Relaxed structures from a DFT study of the CsCl-type NiAl(110) / 4 atomic planes of bcc Ta(110) / CsCl-type NiAl(110) junction

They can include metastable forms and reference structures, such as a clean host or a free molecule. Learned potentials proposed many of the starting structures, and made any amorphous part.

The stack (40 Al, 40 Ni and 24 Ta atoms), relaxed in r2SCAN under constraints:
104
Lattice="5.7264 0 0 0 8.0983 0 0 0 41" pbc="T T F"
Al 1.432 0 6.5
Al 4.295 0 6.5
Ni 0 2.025 6.5
Ni 2.863 2.025 6.5
Al 1.432 4.049 6.5
Al 4.295 4.049 6.5
Ni 0 6.074 6.5
Ni 2.863 6.074 6.5
Ni 0 0 8.525
Ni 2.863 0 8.525
Al 1.432 2.025 8.525
Al 4.295 2.025 8.525
Ni 0 4.049 8.525
Ni 2.863 4.049 8.525
Al 1.432 6.074 8.525
Al 4.295 6.074 8.525
Al 1.434 0.002 10.548
Al 4.297 0.002 10.548
Ni 0 2.026 10.538
Ni 2.863 2.026 10.538
Al 1.429 4.05 10.548
Al 4.292 4.05 10.548
Ni 0 6.076 10.543
Ni 2.863 6.076 10.543
Al 1.432 2.028 12.572
Al 4.295 2.028 12.572
Ni 2.854 4.076 12.57
Ni 5.717 4.076 12.57
Al 1.432 6.077 12.592
Al 4.295 6.077 12.592
Ni 0.009 8.08 12.569
Ni 2.872 8.08 12.569
Al 1.468 0.039 14.582
Al 4.332 0.039 14.582
Ni 0 2.03 14.621
Ni 2.863 2.03 14.621
Al 1.395 4.021 14.583
Al 4.258 4.021 14.583
Ni 0 6.079 14.65
Ni 2.864 6.079 14.65
Ta 1.432 2.032 16.872
Ta 4.295 2.032 16.872
Ta 2.718 4.659 16.936
Ta 5.582 4.658 16.936
Ta 0.145 7.505 16.936
Ta 3.008 7.505 16.936
Ta 1.431 6.081 19.212
Ta 4.295 6.081 19.212
Ta 2.368 0.704 19.272
Ta 5.231 0.704 19.272
Ta 0.494 3.359 19.272
Ta 3.357 3.36 19.272
Ta 2.368 4.754 21.54
Ta 5.231 4.754 21.54
Ta 0.494 7.409 21.54
Ta 3.358 7.409 21.54
Ta 1.431 2.032 21.6
Ta 4.294 2.033 21.6
Ta 2.718 0.609 23.876
Ta 5.581 0.609 23.876
Ta 0.144 3.455 23.876
Ta 3.007 3.455 23.876
Ta 1.431 6.081 23.94
Ta 4.294 6.081 23.94
Ni 2.863 2.033 26.161
Ni 5.726 2.033 26.161
Al 1.467 4.092 26.229
Al 4.331 4.092 26.229
Ni 2.862 6.083 26.191
Ni 5.725 6.083 26.191
Al 1.394 8.073 26.229
Al 4.257 8.073 26.229
Ni 2.853 0.032 28.242
Ni 5.716 0.032 28.242
Al 1.431 2.034 28.22
Al 4.294 2.034 28.22
Ni 0.008 4.036 28.242
Ni 2.872 4.036 28.242
Al 1.431 6.083 28.24
Al 4.294 6.083 28.24
Al 1.428 0.01 30.263
Al 4.292 0.01 30.263
Ni 2.862 2.035 30.268
Ni 5.726 2.035 30.268
Al 1.433 4.06 30.263
Al 4.296 4.06 30.263
Ni 2.862 6.084 30.273
Ni 5.726 6.084 30.273
Ni 2.862 0.011 32.286
Ni 5.726 0.011 32.286
Al 1.431 2.035 32.286
Al 4.294 2.035 32.286
Ni 2.862 4.06 32.286
Ni 5.726 4.06 32.286
Al 1.431 6.085 32.286
Al 4.294 6.085 32.286
Al 1.431 0.011 34.311
Al 4.294 0.011 34.311
Ni 2.862 2.035 34.311
Ni 5.726 2.035 34.311
Al 1.431 4.06 34.311
Al 4.294 4.06 34.311
Ni 2.862 6.085 34.311
Ni 5.726 6.085 34.311

The stack (40 Al, 40 Ni and 24 Ta atoms), relaxed in r2SCAN under constraints:
104
Lattice="5.7264 0 0 0 8.0983 0 0 0 41" pbc="T T F"
Al 1.432 0 6.5
Al 4.295 0 6.5
Ni 0 2.025 6.5
Ni 2.863 2.025 6.5
Al 1.432 4.049 6.5
Al 4.295 4.049 6.5
Ni 0 6.074 6.5
Ni 2.863 6.074 6.5
Ni 0 0 8.525
Ni 2.863 0 8.525
Al 1.432 2.025 8.525
Al 4.295 2.025 8.525
Ni 0 4.049 8.525
Ni 2.863 4.049 8.525
Al 1.432 6.074 8.525
Al 4.295 6.074 8.525
Ni 0 2.023 10.539
Ni 2.864 2.023 10.539
Al 1.43 4.047 10.549
Al 4.293 4.047 10.549
Ni 0 6.072 10.544
Ni 2.864 6.072 10.544
Al 1.434 8.097 10.549
Al 4.297 8.097 10.549
Al 1.432 2.02 12.573
Al 4.296 2.02 12.573
Ni 2.856 4.068 12.573
Ni 5.719 4.068 12.573
Al 1.432 6.07 12.592
Al 4.296 6.07 12.592
Ni 0.009 8.071 12.572
Ni 2.872 8.071 12.572
Al 1.464 0.029 14.586
Al 4.327 0.029 14.586
Ni 0.001 2.019 14.623
Ni 2.865 2.019 14.623
Al 1.401 4.01 14.586
Al 4.265 4.01 14.586
Ni 0.001 6.069 14.651
Ni 2.864 6.069 14.651
Ta 1.43 2.019 16.875
Ta 4.293 2.019 16.875
Ta 2.737 4.647 16.939
Ta 5.6 4.647 16.939
Ta 0.126 7.49 16.939
Ta 2.989 7.49 16.939
Ta 1.432 6.069 19.215
Ta 4.295 6.069 19.215
Ta 2.351 0.698 19.282
Ta 5.214 0.698 19.282
Ta 0.514 3.344 19.282
Ta 3.377 3.344 19.283
Ta 1.431 2.022 21.627
Ta 4.294 2.022 21.627
Ta 2.383 4.722 21.552
Ta 5.246 4.722 21.551
Ta 0.482 7.418 21.551
Ta 3.345 7.419 21.551
Ta 2.516 0.599 23.924
Ta 5.38 0.599 23.924
Ta 0.344 3.45 23.927
Ta 3.207 3.45 23.927
Ta 1.436 6.072 23.86
Ta 4.299 6.072 23.86
Ni 1.488 4.067 26.213
Ni 4.351 4.067 26.213
Al 0.009 6.056 26.246
Al 2.872 6.056 26.246
Ni 1.395 8.048 26.211
Ni 4.258 8.048 26.211
Al 0.015 2.01 26.284
Al 2.878 2.01 26.284
Ni 1.444 2.008 28.284
Ni 4.307 2.008 28.284
Al 0.026 4.032 28.26
Al 2.889 4.032 28.26
Ni 1.442 6.058 28.277
Ni 4.305 6.058 28.277
Al 2.859 8.083 28.259
Al 5.723 8.083 28.259
Al 0.012 2.007 30.303
Al 2.875 2.007 30.303
Ni 1.445 4.042 30.296
Ni 4.309 4.042 30.296
Al 0.012 6.056 30.301
Al 2.875 6.056 30.301
Ni 1.441 8.07 30.296
Ni 4.304 8.07 30.296
Ni 1.444 2.005 32.321
Ni 4.307 2.005 32.321
Al 0.012 4.03 32.321
Al 2.875 4.03 32.321
Ni 1.444 6.054 32.321
Ni 4.307 6.054 32.321
Al 0.012 8.079 32.321
Al 2.875 8.079 32.321
Al 0.012 2.005 34.347
Al 2.875 2.005 34.347
Ni 1.444 4.03 34.347
Ni 4.307 4.03 34.347
Al 0.012 6.054 34.347
Al 2.875 6.054 34.347
Ni 1.444 8.079 34.347
Ni 4.307 8.079 34.347

The stack (40 Al, 40 Ni and 24 Ta atoms), relaxed in r2SCAN under constraints:
104
Lattice="5.7264 0 0 0 8.0983 0 0 0 41" pbc="T T F"
Al 1.432 0 6.5
Al 4.295 0 6.5
Ni 0 2.025 6.5
Ni 2.863 2.025 6.5
Al 1.432 4.049 6.5
Al 4.295 4.049 6.5
Ni 0 6.074 6.5
Ni 2.863 6.074 6.5
Ni 0 0 8.525
Ni 2.863 0 8.525
Al 1.432 2.025 8.525
Al 4.295 2.025 8.525
Ni 0 4.049 8.525
Ni 2.863 4.049 8.525
Al 1.432 6.074 8.525
Al 4.295 6.074 8.525
Al 1.432 0.004 10.544
Al 4.295 0.004 10.544
Ni 0.002 2.039 10.55
Ni 2.865 2.039 10.55
Al 1.431 4.053 10.546
Al 4.294 4.053 10.546
Ni 2.861 6.067 10.551
Ni 5.724 6.067 10.551
Ni 0.002 0.008 12.562
Ni 2.865 0.008 12.562
Al 1.445 2.033 12.585
Al 4.308 2.033 12.585
Ni 2.861 4.06 12.572
Ni 5.724 4.06 12.572
Al 1.415 6.084 12.588
Al 4.278 6.084 12.588
Al 1.442 0.015 14.561
Al 4.305 0.015 14.561
Ni 0.043 2.069 14.633
Ni 2.907 2.069 14.633
Al 1.424 4.057 14.603
Al 4.287 4.056 14.603
Ni 2.811 6.05 14.637
Ni 5.675 6.05 14.637
Ta 1.739 1.469 16.916
Ta 4.603 1.468 16.916
Ta 1.05 6.724 16.923
Ta 3.913 6.724 16.923
Ta 2.843 4.09 16.988
Ta 5.706 4.091 16.988
Ta 2.825 0.049 19.213
Ta 5.689 0.048 19.213
Ta 0.899 2.75 19.298
Ta 3.762 2.75 19.298
Ta 1.897 5.443 19.297
Ta 4.759 5.443 19.297
Ta 1.893 1.396 21.562
Ta 4.757 1.396 21.561
Ta 2.828 4.098 21.647
Ta 5.691 4.099 21.647
Ta 0.895 6.801 21.563
Ta 3.758 6.801 21.563
Ta 2.819 0.051 23.872
Ta 5.682 0.05 23.872
Ta 1.053 2.675 23.941
Ta 3.916 2.675 23.941
Ta 1.738 5.519 23.939
Ta 4.601 5.52 23.939
Ni 2.763 2.052 26.224
Ni 5.626 2.052 26.224
Ni 2.858 6.17 26.224
Ni 5.722 6.17 26.224
Al 1.381 0.063 26.256
Al 4.244 0.063 26.256
Al 1.372 4.109 26.299
Al 4.236 4.109 26.299
Ni 2.81 0.061 28.287
Ni 5.673 0.061 28.287
Al 1.363 2.088 28.273
Al 4.226 2.088 28.273
Ni 2.808 4.112 28.297
Ni 5.671 4.112 28.297
Al 1.393 6.135 28.273
Al 4.256 6.135 28.273
Al 1.377 0.065 30.313
Al 4.24 0.065 30.313
Ni 2.807 2.079 30.309
Ni 5.67 2.079 30.309
Al 1.377 4.114 30.316
Al 4.24 4.114 30.316
Ni 2.811 6.15 30.309
Ni 5.674 6.15 30.309
Ni 2.808 0.068 32.334
Ni 5.671 0.068 32.334
Al 1.377 2.092 32.334
Al 4.24 2.092 32.334
Ni 2.808 4.117 32.334
Ni 5.671 4.117 32.334
Al 1.377 6.141 32.334
Al 4.24 6.141 32.334
Al 1.377 0.068 34.359
Al 4.24 0.068 34.359
Ni 2.808 2.092 34.359
Ni 5.671 2.092 34.359
Al 1.377 4.117 34.359
Al 4.24 4.117 34.359
Ni 2.808 6.141 34.359
Ni 5.671 6.141 34.359

One of the parted halves (20 Al, 20 Ni and 24 Ta atoms), relaxed in r2SCAN with the first 16 atoms held:
64
Lattice="5.7264 0 0 0 8.0983 0 0 0 41" pbc="T T F"
Al 1.432 0 6.5
Al 4.295 0 6.5
Ni 0 2.025 6.5
Ni 2.863 2.025 6.5
Al 1.432 4.049 6.5
Al 4.295 4.049 6.5
Ni 0 6.074 6.5
Ni 2.863 6.074 6.5
Ni 0 0 8.525
Ni 2.863 0 8.525
Al 1.432 2.025 8.525
Al 4.295 2.025 8.525
Ni 0 4.049 8.525
Ni 2.863 4.049 8.525
Al 1.432 6.074 8.525
Al 4.295 6.074 8.525
Al 1.433 0 10.547
Al 4.297 0.001 10.547
Ni 0 2.025 10.537
Ni 2.863 2.024 10.538
Al 1.429 4.049 10.548
Al 4.292 4.049 10.548
Ni 2.863 6.074 10.543
Ni 5.726 6.074 10.544
Al 1.431 2.025 12.57
Al 4.294 2.026 12.57
Ni 2.855 4.073 12.57
Ni 5.718 4.074 12.569
Al 1.431 6.075 12.59
Al 4.294 6.075 12.59
Ni 0.007 8.076 12.57
Ni 2.87 8.076 12.569
Al 1.462 0.034 14.582
Al 4.325 0.034 14.582
Ni 2.862 2.026 14.616
Ni 5.726 2.026 14.615
Al 1.399 4.017 14.582
Al 4.262 4.018 14.582
Ni 2.862 6.076 14.645
Ni 5.725 6.075 14.645
Ta 1.43 2.026 16.866
Ta 4.293 2.026 16.866
Ta 2.735 4.655 16.939
Ta 5.598 4.656 16.938
Ta 0.124 7.497 16.939
Ta 2.988 7.497 16.939
Ta 1.43 6.074 19.213
Ta 4.294 6.073 19.213
Ta 2.346 0.698 19.269
Ta 5.21 0.698 19.269
Ta 0.513 3.35 19.269
Ta 3.377 3.35 19.269
Ta 1.43 2.024 21.589
Ta 4.293 2.023 21.589
Ta 2.398 4.728 21.568
Ta 5.261 4.727 21.567
Ta 0.463 7.419 21.568
Ta 3.326 7.419 21.568
Ta 2.392 0.662 23.807
Ta 5.257 0.66 23.807
Ta 0.471 3.389 23.807
Ta 3.335 3.389 23.806
Ta 1.432 6.075 23.805
Ta 4.296 6.072 23.804

One of the parted halves (20 Al and 20 Ni atoms), relaxed in r2SCAN with the first 16 atoms held:
40
Lattice="5.7264 0 0 0 8.0983 0 0 0 41" pbc="T T F"
Ni 2.862 0.011 32.286
Ni 5.726 0.011 32.286
Al 1.431 2.035 32.286
Al 4.294 2.035 32.286
Ni 2.862 4.06 32.286
Ni 5.726 4.06 32.286
Al 1.431 6.085 32.286
Al 4.294 6.085 32.286
Al 1.431 0.011 34.311
Al 4.294 0.011 34.311
Ni 2.862 2.035 34.311
Ni 5.726 2.035 34.311
Al 1.431 4.06 34.311
Al 4.294 4.06 34.311
Ni 2.862 6.085 34.311
Ni 5.726 6.085 34.311
Al 1.432 0.009 26.139
Al 4.294 0.009 26.14
Al 1.431 4.058 26.14
Al 4.294 4.058 26.14
Ni 0 2.033 26.318
Ni 2.862 2.033 26.318
Ni 0 6.082 26.318
Ni 2.863 6.082 26.317
Al 1.431 2.034 28.231
Al 4.294 2.033 28.231
Al 1.431 6.083 28.231
Al 4.294 6.083 28.23
Ni 0 0.009 28.261
Ni 2.863 0.009 28.262
Ni 2.863 4.058 28.262
Ni 5.725 4.058 28.262
Al 1.431 0.009 30.269
Al 4.295 0.01 30.268
Ni 0 2.035 30.258
Ni 2.862 2.034 30.258
Al 1.431 4.059 30.268
Al 4.294 4.059 30.269
Ni 2.863 6.083 30.257
Ni 5.725 6.083 30.258
